Relaxed structures from a DFT study of Al on Zn's site at the I2 stacking fault on (0001) in ZnO (P63mc)

They can include metastable forms and reference structures, such as a clean host or a free molecule. Learned potentials proposed many of the starting structures, and made any amorphous part.

A guest at one site (AlO120Zn119, charge +1), relaxed in r2SCAN:
240
Lattice="9.7068 -5.6042 0 0 11.2085 0 -1.6178 -0.934 26.0828" pbc="T T T"
O 4.854 -2.799 1.976
O 8.091 -2.805 1.976
O 0.002 0.001 1.981
O 3.235 -0.001 1.98
O 6.468 0.001 1.981
O 1.617 2.802 1.98
O 4.854 2.802 1.98
O 8.086 2.799 1.976
O 0.003 5.603 1.976
O 3.235 5.601 1.981
O 6.468 5.603 1.976
O 1.616 8.409 1.976
Zn 6.471 -3.737 2.586
Zn 1.618 -0.935 2.594
Zn 4.852 -0.935 2.594
Zn 8.09 -0.935 2.582
Zn 0 1.869 2.594
Zn 3.235 1.868 2.581
Zn 6.471 1.869 2.594
Zn 1.617 4.669 2.594
Zn 4.854 4.669 2.594
Zn 8.088 4.669 2.582
Zn 0 7.472 2.586
Zn 3.235 7.473 2.582
O 6.471 -3.737 4.576
O 1.628 -0.929 4.592
O 4.844 -0.929 4.592
O 8.088 -0.934 4.57
O 0.01 1.874 4.592
O 3.236 1.868 4.58
O 6.462 1.874 4.592
O 1.618 4.658 4.592
O 4.854 4.658 4.592
O 8.09 4.67 4.57
O 0 7.472 4.576
O 3.236 7.471 4.57
Zn 4.852 -2.807 5.187
Zn 8.086 -2.799 5.187
Zn -0.005 -0.003 5.184
Zn 3.236 0.005 5.183
Zn 6.476 -0.003 5.184
Zn 1.623 2.799 5.184
Zn 4.849 2.799 5.183
Zn 8.092 2.805 5.187
Zn -0.004 5.605 5.187
Zn 3.236 5.609 5.184
Zn 6.476 5.605 5.187
Zn 1.619 8.402 5.187
O 4.846 -2.782 7.172
O 8.11 -2.806 7.172
O 0.004 0.002 7.167
O 6.467 0.002 7.167
O 3.236 0.17 7.231
O 1.766 2.716 7.231
O 4.706 2.716 7.231
O 8.068 2.798 7.172
O 0.014 5.587 7.172
O 3.236 5.599 7.167
O 6.457 5.587 7.172
O 1.625 8.426 7.172
Zn 6.471 -3.737 7.793
Zn 1.608 -0.93 7.805
Zn 4.863 -0.93 7.805
Zn 8.088 -0.934 7.804
Zn -0.001 1.858 7.805
Al 3.236 1.868 7.806
Zn 6.472 1.857 7.805
Zn 1.626 4.676 7.805
Zn 4.845 4.676 7.805
Zn 8.09 4.671 7.804
Zn 0 7.472 7.792
Zn 3.236 7.471 7.804
O 3.236 1.868 9.599
O 6.472 -3.737 9.764
O 1.622 -0.924 9.767
O 4.851 -0.924 9.768
O 8.093 -0.936 9.773
O 0.012 1.865 9.767
O 6.461 1.865 9.768
O 1.626 4.662 9.767
O 4.846 4.662 9.767
O 8.087 4.668 9.773
O 0.001 7.472 9.764
O 3.236 7.476 9.773
Zn 4.857 -2.801 10.414
Zn 8.09 -2.806 10.414
Zn -0.007 -0.005 10.423
Zn 3.236 -0.009 10.411
Zn 6.48 -0.005 10.423
Zn 1.611 2.806 10.411
Zn 4.861 2.806 10.411
Zn 8.09 2.798 10.414
Zn 0.004 5.606 10.414
Zn 3.236 5.613 10.423
Zn 6.469 5.606 10.414
Zn 1.615 8.408 10.414
O 4.855 -2.796 12.385
O 8.096 -2.808 12.385
O -0.002 -0.003 12.39
O 3.237 0.017 12.365
O 6.475 -0.003 12.39
O 1.634 2.792 12.365
O 4.839 2.792 12.365
O 8.084 2.797 12.385
O 0.008 5.6 12.385
O 3.237 5.607 12.39
O 6.465 5.6 12.385
O 1.618 8.413 12.385
Zn 8.084 -4.675 13.037
Zn 3.237 -1.86 13.028
Zn 6.479 -1.873 13.037
Zn 1.613 0.93 13.038
Zn 4.861 0.93 13.038
Zn 8.097 0.929 13.037
Zn 0.009 3.731 13.028
Zn 3.237 3.742 13.038
Zn 6.465 3.731 13.028
Zn 1.619 6.545 13.037
Zn 4.854 6.545 13.037
Zn -0.006 9.336 13.037
O 8.088 -4.673 15.009
O 3.236 -1.863 15
O 6.475 -1.87 15.009
O 1.619 0.933 15.006
O 4.854 0.933 15.006
O 8.092 0.931 15.009
O 0.006 3.732 15
O 3.236 3.734 15.006
O 6.467 3.732 15
O 1.619 6.54 15.009
O 4.853 6.54 15.009
O -0.002 9.339 15.009
Zn 8.095 -0.938 15.65
Zn 8.085 4.666 15.65
Zn 3.236 7.477 15.65
Zn 6.472 -3.737 15.654
Zn 1.617 -0.936 15.651
Zn 4.856 -0.936 15.651
Zn -0.001 1.866 15.651
Zn 3.236 1.867 15.653
Zn 6.474 1.866 15.651
Zn 1.619 4.671 15.651
Zn 4.854 4.671 15.651
Zn 0.001 7.471 15.654
O 6.472 -3.737 17.625
O 1.618 -0.935 17.622
O 4.854 -0.935 17.622
O 8.091 -0.936 17.621
O 0 1.867 17.622
O 3.236 1.867 17.623
O 6.472 1.867 17.622
O 1.619 4.669 17.622
O 4.854 4.669 17.622
O 8.088 4.668 17.621
O 0 7.471 17.625
O 3.236 7.473 17.621
Zn 8.089 -4.672 18.26
Zn 3.236 -1.868 18.261
Zn 6.473 -1.869 18.259
Zn 1.618 0.933 18.26
Zn 4.854 0.933 18.26
Zn 8.089 0.932 18.26
Zn 0.001 3.734 18.261
Zn 3.236 3.735 18.26
Zn 6.471 3.734 18.261
Zn 1.619 6.538 18.259
Zn 4.853 6.538 18.26
Zn -0.001 9.34 18.26
O 8.09 -4.671 20.235
O 3.236 -1.868 20.236
O 6.472 -1.869 20.235
O 1.618 0.933 20.235
O 4.854 0.933 20.236
O 8.089 0.933 20.236
O 0.001 3.735 20.236
O 3.236 3.735 20.235
O 6.471 3.735 20.235
O 1.618 6.538 20.235
O 4.853 6.538 20.235
O 0 9.34 20.235
Zn 6.472 -3.737 20.866
Zn 1.618 -0.935 20.867
Zn 4.854 -0.935 20.866
Zn 8.089 -0.935 20.867
Zn 0 1.867 20.867
Zn 3.236 1.867 20.867
Zn 6.472 1.867 20.867
Zn 1.618 4.67 20.866
Zn 4.854 4.67 20.867
Zn 8.089 4.669 20.866
Zn 0 7.472 20.866
Zn 3.236 7.472 20.867
O 6.471 -3.737 22.846
O 1.617 -0.934 22.846
O 4.853 -0.935 22.846
O 8.089 -0.935 22.847
O 0 1.867 22.846
O 3.235 1.867 22.846
O 6.471 1.868 22.847
O 1.618 4.67 22.846
O 4.853 4.669 22.847
O 8.088 4.669 22.846
O 0 7.472 22.846
O 3.235 7.472 22.847
Zn 8.089 -4.671 23.47
Zn 3.235 -1.868 23.47
Zn 6.471 -1.869 23.471
Zn 1.618 0.933 23.472
Zn 4.853 0.933 23.47
Zn 8.089 0.933 23.469
Zn 0 3.735 23.47
Zn 3.235 3.735 23.47
Zn 6.471 3.736 23.472
Zn 1.617 6.537 23.471
Zn 4.853 6.538 23.469
Zn 0 9.34 23.47
O 8.089 -4.671 25.454
O 3.235 -1.868 25.454
O 6.47 -1.868 25.456
O 1.617 0.934 25.457
O 4.852 0.933 25.454
O 8.089 0.934 25.454
O 0 3.735 25.454
O 3.235 3.735 25.454
O 6.472 3.736 25.456
O 1.617 6.537 25.456
O 4.853 6.538 25.454
O 0 9.341 25.454
Zn 3.236 -3.736 26.07
Zn 6.471 -3.738 26.071
Zn -1.617 -0.934 26.074
Zn 1.617 -0.935 26.073
Zn 4.852 -0.934 26.074
Zn -0.001 1.868 26.073
Zn 3.236 1.868 26.073
Zn 6.47 1.867 26.071
Zn -1.617 4.67 26.071
Zn 1.617 4.668 26.074
Zn 4.852 4.67 26.071
Zn -0.001 7.473 26.071

A guest at one site (AlO120Zn119, charge +1), relaxed in r2SCAN:
240
Lattice="9.7068 -5.6042 0 0 11.2085 0 -1.6178 -0.934 26.0828" pbc="T T T"
O 3.236 0.014 1.934
O 1.632 2.793 1.934
O 4.84 2.793 1.934
O 4.853 -2.8 1.95
O 8.093 -2.805 1.95
O 0.002 -0.001 1.954
O 6.47 -0.001 1.954
O 8.086 2.799 1.95
O 0.003 5.601 1.95
O 3.236 5.602 1.954
O 6.469 5.601 1.95
O 1.619 8.409 1.95
Zn 6.472 -3.737 2.596
Zn 1.62 -0.934 2.597
Zn 4.852 -0.934 2.596
Zn 8.091 -0.936 2.597
Zn 0.003 1.868 2.597
Zn 3.236 1.867 2.621
Zn 6.469 1.868 2.596
Zn 1.619 4.666 2.596
Zn 4.853 4.666 2.596
Zn 8.088 4.668 2.598
Zn 0 7.471 2.596
Zn 3.236 7.472 2.597
O 6.471 -3.737 4.564
O 1.621 -0.933 4.563
O 4.85 -0.933 4.563
O 8.089 -0.934 4.565
O 0.003 1.869 4.563
O 3.236 1.867 4.577
O 6.468 1.869 4.563
O 1.618 4.666 4.563
O 4.853 4.666 4.563
O 8.089 4.67 4.565
O 0 7.472 4.564
O 3.236 7.471 4.565
Zn 4.854 -2.802 5.207
Zn 8.089 -2.803 5.207
Zn 0.001 0 5.207
Zn 3.236 -0.003 5.218
Zn 6.471 0 5.207
Zn 1.615 2.803 5.218
Zn 4.856 2.803 5.217
Zn 8.089 2.801 5.207
Zn 0 5.604 5.207
Zn 3.236 5.603 5.207
Zn 6.471 5.604 5.207
Zn 1.618 8.406 5.207
O 4.853 -2.801 7.179
O 8.089 -2.802 7.179
O -0.001 0.001 7.178
O 3.235 0 7.186
O 6.47 0 7.178
O 1.617 2.803 7.186
O 4.853 2.803 7.186
O 8.088 2.802 7.179
O 0 5.604 7.179
O 3.235 5.604 7.178
O 6.47 5.604 7.179
O 1.617 8.407 7.179
Zn 6.47 -3.736 7.816
Zn 1.615 -0.935 7.82
Zn 4.854 -0.934 7.819
Zn 8.088 -0.934 7.816
Zn -0.002 1.868 7.819
Zn 3.235 1.868 7.822
Zn 6.472 1.867 7.819
Zn 1.617 4.672 7.819
Zn 4.852 4.672 7.819
Zn 8.088 4.67 7.816
Zn -0.001 7.473 7.816
Zn 3.235 7.473 7.816
O 6.47 -3.735 9.792
O 1.616 -0.933 9.794
O 4.853 -0.933 9.794
O 8.088 -0.933 9.791
O -0.002 1.869 9.794
O 3.235 1.869 9.796
O 6.471 1.869 9.794
O 1.617 4.672 9.794
O 4.852 4.672 9.794
O 8.088 4.671 9.791
O -0.001 7.473 9.792
O 3.235 7.473 9.791
Zn 4.852 -2.802 10.425
Zn 8.087 -2.801 10.426
Zn -0.001 0.001 10.426
Zn 3.234 0.001 10.426
Zn 6.471 0.001 10.426
Zn 1.616 2.803 10.426
Zn 4.853 2.804 10.427
Zn 8.088 2.804 10.425
Zn -0.002 5.606 10.425
Zn 3.234 5.606 10.426
Zn 6.471 5.606 10.425
Zn 1.617 8.407 10.426
O 4.852 -2.801 12.41
O 8.087 -2.8 12.41
O -0.001 0.002 12.411
O 3.234 0.001 12.411
O 6.47 0.001 12.411
O 1.616 2.803 12.411
O 4.853 2.804 12.411
O 8.088 2.804 12.41
O -0.002 5.606 12.41
O 3.234 5.606 12.411
O 6.47 5.605 12.41
O 1.616 8.407 12.41
Zn 8.088 -4.669 13.037
Zn 3.234 -1.867 13.037
Zn 6.469 -1.867 13.038
Zn 1.616 0.935 13.039
Zn 4.852 0.935 13.037
Zn 8.087 0.936 13.036
Zn -0.002 3.738 13.037
Zn 3.234 3.737 13.037
Zn 6.47 3.738 13.039
Zn 1.616 6.539 13.038
Zn 4.852 6.539 13.036
Zn -0.001 9.342 13.037
O 8.088 -4.67 15.026
O 3.234 -1.867 15.026
O 6.469 -1.867 15.028
O 1.616 0.935 15.029
O 4.851 0.934 15.026
O 8.088 0.935 15.026
O -0.001 3.737 15.026
O 3.234 3.737 15.026
O 6.471 3.738 15.028
O 1.616 6.538 15.028
O 4.852 6.539 15.026
O -0.001 9.342 15.026
Zn 6.471 -3.736 15.644
Zn 1.617 -0.934 15.646
Zn 4.851 -0.933 15.648
Zn 8.089 -0.933 15.644
Zn -0.002 1.869 15.646
Zn 3.235 1.869 15.645
Zn 6.469 1.868 15.644
Zn 1.616 4.67 15.647
Zn 4.851 4.671 15.644
Zn 8.089 4.672 15.647
Zn -0.002 7.474 15.644
Zn 3.235 7.474 15.644
O 6.473 -3.738 17.632
O 1.617 -0.934 17.635
O 4.85 -0.932 17.637
O 8.091 -0.934 17.632
O -0.001 1.869 17.635
O 3.235 1.869 17.635
O 6.468 1.866 17.632
O 1.617 4.668 17.637
O 4.849 4.67 17.632
O 8.091 4.672 17.637
O -0.002 7.476 17.632
O 3.236 7.476 17.632
Zn 8.088 -4.669 18.25
Zn 3.234 -1.868 18.25
Zn 6.471 -1.868 18.237
Zn 1.617 0.934 18.236
Zn 4.852 0.935 18.25
Zn 8.088 0.935 18.242
Zn -0.002 3.736 18.25
Zn 3.235 3.736 18.25
Zn 6.469 3.736 18.237
Zn 1.617 6.54 18.237
Zn 4.852 6.539 18.241
Zn 0 9.341 18.25
O 8.098 -4.664 20.247
O 3.225 -1.863 20.247
O 6.47 -1.867 20.225
O 1.618 0.934 20.235
O 4.843 0.94 20.247
O 8.089 0.934 20.231
O -0.001 3.725 20.247
O 3.236 3.725 20.247
O 6.472 3.737 20.225
O 1.618 6.538 20.225
O 4.853 6.538 20.231
O 0.01 9.346 20.247
Zn 6.468 -3.733 20.842
Zn 1.618 -0.928 20.839
Zn 4.858 -0.936 20.839
Zn 8.085 -0.933 20.842
Zn 0.005 1.866 20.838
Zn 3.231 1.866 20.839
Zn 6.474 1.871 20.842
Zn 1.618 4.676 20.839
Zn 4.857 4.671 20.842
Zn 8.084 4.668 20.839
Zn 0.001 7.468 20.842
Zn 3.234 7.468 20.842
O 6.493 -3.74 22.826
O 8.103 -0.951 22.826
O 4.848 -0.931 22.822
O 6.45 1.864 22.826
O 1.618 4.664 22.822
O 4.84 4.653 22.826
O 8.094 4.673 22.822
O 0.008 7.492 22.826
O 3.228 7.492 22.826
O 1.618 -0.764 22.885
O 0.148 1.783 22.885
O 3.088 1.783 22.885
Zn 8.089 0.934 23.447
Zn 4.854 6.538 23.447
Zn 8.089 -4.68 23.459
Zn 3.245 -1.864 23.459
Zn 6.47 -1.867 23.457
Al 1.618 0.934 23.46
Zn 4.854 0.924 23.459
Zn 0.008 3.742 23.459
Zn 3.228 3.742 23.459
Zn 6.473 3.737 23.457
Zn 1.618 6.536 23.458
Zn -0.009 9.344 23.459
O 1.619 0.934 25.252
O 8.101 -4.672 25.422
O 3.232 -1.858 25.422
O 6.474 -1.87 25.426
O 4.843 0.932 25.422
O 8.09 0.934 25.418
O 0.008 3.727 25.422
O 3.229 3.727 25.422
O 6.47 3.735 25.426
O 1.618 6.541 25.426
O 4.854 6.538 25.418
O 0.005 9.351 25.422
Zn 3.239 -3.735 26.067
Zn 6.472 -3.739 26.066
Zn 1.618 -0.941 26.066
Zn 4.861 -0.939 26.074
Zn -0.006 1.872 26.066
Zn 3.243 1.872 26.066
Zn 6.472 1.865 26.067
Zn -1.615 4.671 26.066
Zn 1.618 4.678 26.074
Zn 4.852 4.671 26.067
Zn 8.083 4.666 26.074
Zn -0.002 7.473 26.067

A guest at one site (AlO120Zn119, charge +1), relaxed in r2SCAN:
240
Lattice="9.7068 -5.6042 0 0 11.2085 0 -1.6178 -0.934 26.0828" pbc="T T T"
O 0.001 0 1.776
O 8.094 -2.813 1.946
O 3.225 0.002 1.946
O 6.472 0 1.943
O 1.614 2.792 1.946
O 8.097 2.811 1.946
O 3.236 5.604 1.943
O 6.483 5.606 1.947
O 1.612 8.415 1.946
O 4.852 -2.801 1.951
O 4.856 2.803 1.951
O 0.001 5.602 1.951
Zn 6.465 -3.732 2.598
Zn 1.625 -0.937 2.59
Zn 4.854 -0.931 2.591
Zn 8.087 -0.935 2.591
Zn 0.001 1.875 2.59
Zn 3.243 1.872 2.599
Zn 6.474 1.867 2.591
Zn 1.621 4.669 2.591
Zn 4.854 4.673 2.591
Zn 8.084 4.667 2.591
Zn 0.001 7.465 2.598
Zn 3.234 7.471 2.591
O 1.605 -0.926 4.541
O 0.001 1.853 4.541
O 8.103 4.678 4.541
O 6.473 -3.737 4.561
O 4.851 -0.932 4.558
O 8.09 -0.937 4.558
O 3.235 1.868 4.562
O 6.475 1.871 4.558
O 1.618 4.667 4.558
O 4.857 4.672 4.558
O 0.001 7.474 4.561
O 3.233 7.475 4.558
Zn 4.853 -2.801 5.205
Zn 8.092 -2.803 5.204
Zn 0.001 0 5.228
Zn 3.234 -0.001 5.204
Zn 6.472 0 5.203
Zn 1.616 2.801 5.204
Zn 4.855 2.803 5.205
Zn 8.09 2.805 5.204
Zn 0.001 5.604 5.205
Zn 3.236 5.605 5.203
Zn 6.475 5.604 5.204
Zn 1.618 8.41 5.204
O 4.854 -2.802 7.173
O 8.092 -2.804 7.17
O 0 0 7.184
O 3.233 -0.001 7.17
O 6.471 0 7.172
O 1.615 2.8 7.17
O 4.853 2.802 7.173
O 8.09 2.806 7.17
O 0 5.605 7.173
O 3.236 5.604 7.172
O 6.475 5.603 7.17
O 1.618 8.41 7.17
Zn 6.472 -3.736 7.814
Zn 1.62 -0.935 7.825
Zn 4.853 -0.933 7.814
Zn 8.089 -0.934 7.814
Zn 0 1.871 7.825
Zn 3.235 1.868 7.814
Zn 6.472 1.868 7.814
Zn 1.618 4.67 7.814
Zn 4.854 4.671 7.814
Zn 8.087 4.669 7.825
Zn 0 7.473 7.814
Zn 3.235 7.473 7.814
O 6.472 -3.736 9.785
O 1.618 -0.934 9.793
O 4.853 -0.933 9.786
O 8.089 -0.934 9.786
O 0 1.869 9.793
O 3.236 1.868 9.785
O 6.472 1.869 9.786
O 1.618 4.67 9.785
O 4.854 4.671 9.786
O 8.089 4.67 9.793
O 0 7.473 9.785
O 3.235 7.473 9.786
Zn 4.853 -2.802 10.424
Zn 8.088 -2.801 10.428
Zn 0 0 10.431
Zn 3.237 0.001 10.428
Zn 6.471 0 10.424
Zn 1.62 2.803 10.428
Zn 4.854 2.803 10.424
Zn 8.089 2.801 10.428
Zn 0 5.604 10.424
Zn 3.236 5.605 10.425
Zn 6.47 5.606 10.428
Zn 1.618 8.405 10.428
O 4.853 -2.802 12.404
O 8.088 -2.802 12.407
O 0 0 12.409
O 3.236 0.001 12.407
O 6.471 0 12.404
O 1.618 2.802 12.407
O 4.854 2.803 12.404
O 8.089 2.802 12.407
O 0 5.604 12.404
O 3.235 5.604 12.404
O 6.471 5.605 12.407
O 1.617 8.406 12.407
Zn 8.088 -4.67 13.041
Zn 3.235 -1.868 13.039
Zn 6.47 -1.868 13.039
Zn 1.618 0.935 13.04
Zn 4.854 0.935 13.039
Zn 8.089 0.933 13.039
Zn 0 3.736 13.039
Zn 3.236 3.737 13.039
Zn 6.471 3.736 13.039
Zn 1.617 6.537 13.039
Zn 4.852 6.539 13.038
Zn 0 9.34 13.041
O 8.088 -4.671 15.025
O 3.235 -1.868 15.024
O 6.471 -1.868 15.023
O 1.618 0.934 15.024
O 4.853 0.935 15.024
O 8.089 0.933 15.023
O -0.001 3.736 15.024
O 3.236 3.736 15.024
O 6.471 3.736 15.024
O 1.617 6.538 15.024
O 4.852 6.539 15.023
O -0.001 9.34 15.025
Zn 6.47 -3.736 15.648
Zn 1.617 -0.934 15.649
Zn 4.853 -0.934 15.648
Zn 8.088 -0.934 15.65
Zn 0 1.868 15.649
Zn 3.235 1.868 15.65
Zn 6.472 1.868 15.648
Zn 1.618 4.67 15.648
Zn 4.854 4.671 15.648
Zn -0.001 7.472 15.649
Zn 3.235 7.472 15.65
Zn 8.088 4.67 15.651
O 6.47 -3.737 17.632
O 1.617 -0.934 17.633
O 4.853 -0.934 17.632
O 8.088 -0.933 17.634
O -0.001 1.867 17.632
O 3.234 1.868 17.634
O 6.472 1.868 17.632
O 1.617 4.67 17.632
O 4.854 4.671 17.632
O 8.088 4.67 17.635
O -0.001 7.472 17.632
O 3.236 7.472 17.634
Zn 3.235 -1.867 18.249
Zn 6.47 -1.869 18.249
Zn 4.854 0.934 18.249
Zn 0 3.735 18.249
Zn 3.236 3.737 18.249
Zn 1.616 6.538 18.249
Zn 8.088 -4.669 18.251
Zn 1.616 0.933 18.253
Zn 8.088 0.935 18.253
Zn 6.47 3.735 18.251
Zn 4.854 6.537 18.253
Zn 0 9.34 18.251
O 8.089 -4.67 20.24
O 3.233 -1.866 20.237
O 6.47 -1.871 20.237
O 1.615 0.933 20.242
O 4.857 0.935 20.237
O 8.089 0.937 20.242
O 0.001 3.733 20.237
O 3.238 3.739 20.237
O 6.47 3.736 20.241
O 1.614 6.539 20.237
O 4.856 6.537 20.242
O 0 9.34 20.241
Zn 4.853 -0.934 20.847
Zn 8.089 -0.935 20.843
Zn 3.237 1.869 20.843
Zn 1.618 4.67 20.847
Zn 8.089 4.67 20.842
Zn 3.234 7.473 20.843
Zn 6.472 -3.736 20.855
Zn 1.617 -0.935 20.855
Zn -0.001 1.868 20.855
Zn 6.471 1.869 20.855
Zn 4.854 4.669 20.855
Zn 0.001 7.473 20.855
O 4.853 -0.934 22.837
O 8.089 -0.933 22.831
O 3.235 1.868 22.831
O 1.618 4.67 22.837
O 8.089 4.67 22.841
O 3.236 7.472 22.831
O 6.481 -3.742 22.853
O 1.608 -0.94 22.853
O -0.01 1.863 22.853
O 6.471 1.879 22.853
O 4.863 4.664 22.853
O 0 7.483 22.853
Zn 8.089 -4.676 23.444
Zn 3.239 -1.871 23.448
Zn 6.473 -1.864 23.448
Zn 1.623 0.937 23.446
Zn 4.849 0.933 23.448
Zn 8.089 0.928 23.446
Zn -0.001 3.74 23.448
Zn 3.233 3.733 23.448
Zn 6.476 3.739 23.444
Zn 1.622 6.537 23.448
Zn 4.849 6.541 23.446
Zn -0.005 9.343 23.444
O 3.215 -1.864 25.433
O 6.48 -1.888 25.433
O 1.614 0.931 25.429
O 8.09 0.94 25.429
O 4.868 0.951 25.433
O -0.007 3.716 25.433
O 3.258 3.74 25.433
O 4.859 6.535 25.429
O 1.605 6.555 25.433
O 8.09 -4.841 25.492
O 6.62 3.821 25.492
O -0.147 9.426 25.492
Zn 3.238 -3.737 26.065
Zn 6.463 -3.74 26.066
Al -1.617 -0.934 26.067
Zn 1.619 -0.924 26.066
Zn 4.854 -0.934 26.054
Zn 0.009 1.864 26.066
Zn 3.235 1.868 26.065
Zn 6.48 1.863 26.066
Zn -1.617 4.672 26.065
Zn 1.619 4.67 26.054
Zn 4.854 4.68 26.066
Zn -0.007 7.467 26.066
